Relaxed point defects in Na3SbTe3 (P213)

Each is one defect in a periodic cell, named by the atoms that it adds and removes. Nearby atoms may have rearranged, and its site needn't be the most stable one. Unless it was free, the lattice is the bulk crystal's, which may come from another functional.

One Te vacancy (Na36Sb12Te35), relaxed in r2SCANh:
83
Lattice="9.644 0 -9.644 0 -9.644 9.644 -9.644 -9.644 -9.644" pbc="T T T"
Sb 1.888 -7.51 -16.397
Na 0.802 -10.544 -15.343
Te -2.327 -10.807 -14.646
Na 1.878 -6.334 -13.108
Sb -2.092 -7.662 -12.357
Te 1.296 -9.681 -12.168
Te -1.314 -14.506 -12.114
Sb 2.035 -12.344 -11.721
Na -1.533 -11.14 -11.21
Te -4.861 -12.023 -10.981
Na 4.117 -8.917 -10.417
Na -5.601 -8.953 -10.282
Na 5.453 -5.468 -10.285
Te -2.427 -8.316 -9.678
Te 2.343 -6.035 -9.535
Na -0.749 -15.095 -9.105
Na -9.079 -9.109 -9.117
Na 0.68 -8.944 -9.029
Na -0.752 -5.537 -8.951
Te -0.093 -12.019 -8.391
Na -6.32 -12.814 -8.065
Na 3.294 -3.252 -8.099
Na 3.247 -13.111 -7.993
Sb 6.87 -2.025 -7.621
Sb -2.733 -11.663 -7.539
Te 3.613 -9.501 -7.328
Te -3.393 -14.373 -7.188
Te -6.035 -9.697 -7.216
Te 6.118 -4.68 -7.181
Sb 2.771 -6.87 -6.903
Na 6.395 -8.073 -6.362
Na -3.524 -7.982 -6.398
Na -3.399 -17.696 -6.325
Te 0.142 -7.278 -6.06
Na 0.792 -10.32 -5.566
Na -0.6 -13.603 -5.482
Na -0.634 -4.192 -5.481
Na 9.019 -4.229 -5.525
Te -2.33 -10.912 -4.884
Te -7.181 -13.263 -4.667
Te 2.467 -13.089 -4.707
Te 2.471 -3.518 -4.708
Na -5.415 -10.311 -4.177
Na 4.202 -10.262 -4.21
Na 4.192 -0.623 -4.181
Na -4.059 -4.068 -4.078
Na 5.576 -4.05 -4.092
Na -4.016 -13.747 -4.045
Te -4.639 -7.215 -3.526
Te 4.949 -7.18 -3.516
Te -4.748 -16.818 -3.438
Na 1.55 -6.323 -3.262
Na -8.119 -16.028 -3.121
Sb -1.99 -7.557 -2.751
Sb 7.601 -7.55 -2.744
Te -1.102 -14.71 -2.571
Te 1.295 -9.709 -2.426
Te -1.286 -4.88 -2.395
Sb 2.07 -12.359 -2.039
Sb 2.104 -2.773 -2.04
Na 8.068 -11.198 -1.589
Na -1.534 -11.201 -1.55
Te -4.951 -12.115 -1.252
Te 4.737 -12.03 -1.291
Na 4.084 -8.89 -0.773
Na 5.434 -5.44 -0.635
Na -4.317 -15.201 -0.521
Te -2.433 -8.365 -0.108
Te 7.182 -8.32 -0.087
Te 2.33 -5.979 0.154
Te -7.368 -15.876 0.413
Na 0.637 -9.011 0.651
Na -0.791 -5.585 0.722
Te -0.113 -12.099 1.25
Te -0.137 -2.505 1.232
Sb -2.756 -11.656 2.064
Te 3.586 -9.514 2.321
Te -3.499 -14.309 2.461
Sb 2.731 -6.884 2.763
Te 0.125 -7.342 3.626
Na 0.756 -10.441 4.065
Te -2.373 -10.907 4.725
Te 1.264 -9.792 7.162
